Relaxed point defects in Mn5GeSi2 (Amm2)

Each is one defect in a periodic cell, named by the atoms that it adds and removes. Nearby atoms may have rearranged, and its site needn't be the most stable one. Unless it was free, the lattice is the bulk crystal's, which may come from another functional.

One interstitial S atom (Ge8Mn40SSi16, net moment 115 μB), relaxed in r2SCAN with the lattice free:
65
Lattice="4.9126 0 7.0642 0 -12.2432 0 0.0025 24.4864 -14.1301" pbc="T T T"
Si 0.026 18.363 -13.069
Ge 0.021 8.519 -10.226
Ge 0.021 15.963 -10.226
Mn 2.473 16.905 -9.686
Mn 2.473 19.821 -9.686
Mn 1.25 10.229 -8.879
Mn 1.25 14.254 -8.879
Si 2.417 12.241 -8.102
Mn 0.012 4.682 -7.952
Mn 0.012 7.558 -7.952
Si 2.471 8.545 -7.448
Si 2.471 15.938 -7.448
Mn 4.768 12.241 -7.151
Mn 2.475 18.363 -7.098
Mn 0.018 -0.002 -7.019
Ge 0.047 2.454 -6.721
Ge 0.047 9.786 -6.721
Ge 4.887 14.717 -6.724
Ge 4.887 22.009 -6.724
Mn 2.452 10.746 -6.159
Mn 2.452 13.736 -6.159
Si 0.024 6.12 -6.006
Mn 1.253 4.108 -5.317
Mn 1.253 8.131 -5.317
Mn 3.677 8.125 -5.309
Mn 3.677 16.358 -5.309
Si 2.453 6.12 -4.591
Mn 0.022 -1.468 -4.429
Mn 0.022 1.465 -4.429
Mn 4.753 10.694 -4.352
Mn 4.753 13.789 -4.352
Si 2.428 2.448 -3.903
Si 2.428 9.792 -3.903
Mn 2.434 12.241 -3.597
Mn 4.908 6.12 -3.533
Ge 0.005 -3.692 -3.173
Ge 0.005 3.688 -3.173
Mn 2.463 4.65 -2.638
Mn 2.463 7.59 -2.638
Si 0.044 -0.002 -2.496
Si 4.857 12.241 -2.427
Mn 1.249 -2.014 -1.761
Mn 1.249 2.01 -1.761
Mn 3.675 2.052 -1.787
Mn 3.675 10.188 -1.787
Si 2.526 -0.002 -1.101
Mn 0.001 -7.55 -0.901
Mn 0.001 -4.696 -0.901
Si 2.458 -3.73 -0.397
Si 2.458 3.727 -0.397
Mn 2.474 6.12 -0.031
Mn 2.592 -1.61 0.83
Mn 2.592 1.606 0.83
Mn 1.252 -8.161 1.746
Mn 1.252 -4.086 1.746
Mn 3.682 -4.123 1.737
Mn 3.682 4.119 1.737
S 1.24 -0.002 1.752
Si 2.448 -6.123 2.472
Si 2.504 -9.767 3.166
Si 2.504 -2.48 3.166
Mn 4.909 -6.123 3.534
Mn 2.614 -0.002 3.591
Mn 3.675 -10.24 5.279
Mn 3.675 -2.007 5.279
